Relaxed structures: In0.75Ga0.25As/In0.1875Al0.8125As0.625Sb0.375 on In0.625Ga0.375As(001)

Each layer is strained to the substrate's lattice, and an alloy is one quasirandom cell.

Bulk In0.75Ga0.25As, strained in its (001) plane (16 As, 4 Ga and 12 In atoms), relaxed in r2SCAN+rVV10:
32
Lattice="8.3764 0 0 0 8.3764 0 0 0 12.074" pbc="T T T"
In 4.204 0.019 0.73
In 8.357 0.024 0.718
Ga 4.211 4.166 0.734
In 8.362 4.168 0.718
As 2.204 4.174 2.171
As 6.178 4.187 2.2
As 2.101 0.007 2.262
As 6.273 -0.001 2.291
In 2.157 2.114 3.794
In 6.221 2.116 3.8
In 2.161 6.258 3.801
In 6.225 6.26 3.806
As 0.001 2.104 5.252
As 8.372 6.273 5.28
As 4.189 2.095 5.457
As 4.206 6.281 5.487
Ga 4.206 0.02 6.838
In 8.355 0.018 6.819
Ga 4.207 4.169 6.83
In 8.355 4.172 6.814
As 2.196 0.001 8.243
As 2.188 4.188 8.213
As 6.174 0.096 8.331
As 6.186 4.096 8.302
In 2.141 2.112 9.785
Ga 6.221 2.115 9.781
In 2.153 6.265 9.784
In 6.227 6.267 9.785
As 8.272 2.097 11.171
As 4.279 2.189 11.317
As 0.003 6.285 11.262
As 4.19 6.183 11.41

Bulk In0.1875Al0.8125As0.625Sb0.375, strained in its (001) plane (13 Al, 10 As, 3 In and 6 Sb atoms), relaxed in r2SCAN+rVV10:
32
Lattice="8.3764 0 0 0 8.3764 0 0 0 11.8314" pbc="T T T"
Al 4.166 4.291 0.835
In 4.173 8.271 0.815
In 0.008 0.001 0.94
Al 0.017 4.2 0.94
As 2.139 4.222 2.265
As 6.232 4.222 2.26
As 2.135 8.348 2.447
As 6.235 8.349 2.45
Al 2.212 2.132 3.628
Al 6.142 2.136 3.671
Al 2.115 6.243 3.721
Al 6.254 6.24 3.76
As 0.027 6.175 5.041
As 4.146 2.11 5.146
Sb 0.016 2.184 5.07
As 4.154 6.268 5.137
Al 4.091 4.198 6.514
Al 4.093 8.368 6.513
Al 0.117 4.308 6.612
In 0.09 8.262 6.624
As 2.138 4.228 8.035
Sb 6.262 4.231 8.021
As 2.234 8.342 8.142
Sb 6.161 8.336 8.15
Al 2.125 2.126 9.408
Al 2.217 6.248 9.524
Al 6.286 2.138 9.591
Al 6.148 6.231 9.716
Sb 0.061 2.182 11.075
Sb 4.154 2.188 11.09
Sb 0.037 6.204 11.07
As 4.133 6.164 11.09

A superlattice of the two layers (19 Al, 41 As, 5 Ga, 24 In and 7 Sb atoms), relaxed in r2SCAN:
96
Lattice="8.3764 0 0 0 8.3764 0 0 0 35.8548" pbc="T T T"
Ga 4.195 4.215 0.645
In 4.191 8.375 0.589
In 0.003 8.296 0.724
In 0.004 4.274 0.779
As 2.243 4.225 2.166
As 6.143 4.214 2.159
As 2.146 8.347 2.224
As 6.236 8.36 2.214
In 2.166 2.11 3.728
In 6.214 2.11 3.729
In 2.193 6.272 3.822
In 6.193 6.273 3.778
As 0 2.105 5.19
As 8.36 6.275 5.241
As 4.192 2.094 5.414
As 4.22 6.284 5.503
Ga 4.208 0.033 6.818
In 8.351 0.024 6.778
Ga 4.208 4.156 6.817
In 8.35 4.167 6.78
As 2.193 0.002 8.211
As 2.184 4.182 8.198
As 6.176 0.098 8.306
As 6.187 4.089 8.293
In 2.145 2.1 9.771
Ga 6.214 2.102 9.769
In 2.16 6.271 9.765
In 6.22 6.273 9.77
As 8.271 2.073 11.14
As 0.003 6.298 11.238
As 4.278 2.165 11.322
As 4.188 6.199 11.42
In 8.359 4.156 12.726
In 8.351 0.026 12.791
Ga 4.209 4.159 12.794
In 4.202 0.019 12.867
As 2.173 4.145 14.198
As 6.205 4.172 14.231
As 2.064 0.018 14.382
As 6.303 0.002 14.418
In 2.086 6.208 15.835
In 2.101 2.148 15.904
In 6.27 2.153 15.899
In 6.285 6.21 15.872
As 4.179 6.166 17.413
As 4.19 2.182 17.484
As 8.368 2.212 17.474
As 0.002 6.154 17.453
Al 4.189 4.204 18.877
Al 8.365 4.187 18.935
In 4.195 8.331 18.886
In 8.36 8.368 18.899
As 2.122 4.2 20.261
As 6.242 4.2 20.305
As 2.101 8.352 20.441
As 6.264 8.351 20.493
Al 2.187 2.127 21.648
Al 6.161 2.13 21.72
Al 2.11 6.233 21.715
Al 6.255 6.23 21.785
Sb 0.02 2.181 23.129
As 0.032 6.171 23.063
As 4.145 6.267 23.148
As 4.137 2.103 23.159
Al 4.088 4.196 24.533
Al 4.089 8.366 24.532
Al 0.119 4.314 24.648
In 0.089 8.25 24.662
As 2.141 4.232 26.065
Sb 6.258 4.236 26.053
As 2.239 8.342 26.17
Sb 6.153 8.336 26.18
Al 2.127 2.127 27.435
Al 6.284 2.14 27.625
Al 2.22 6.252 27.553
Al 6.144 6.236 27.753
Sb 0.067 2.174 29.105
Sb 4.148 2.202 29.123
Sb 0.043 6.226 29.101
As 4.127 6.167 29.126
Al 4.159 4.301 30.711
In 4.162 8.28 30.673
In 0.028 0.009 30.837
Al 0.029 4.208 30.779
As 2.123 4.236 32.146
As 6.256 4.235 32.091
As 6.219 8.358 32.304
As 2.163 8.358 32.359
Al 2.228 2.161 33.534
Al 6.151 2.161 33.5
Al 2.109 6.24 33.637
Al 6.271 6.24 33.602
Sb 8.371 2.124 34.918
As 8.371 6.258 34.931
As 4.197 2.228 35.003
As 4.198 6.17 34.986
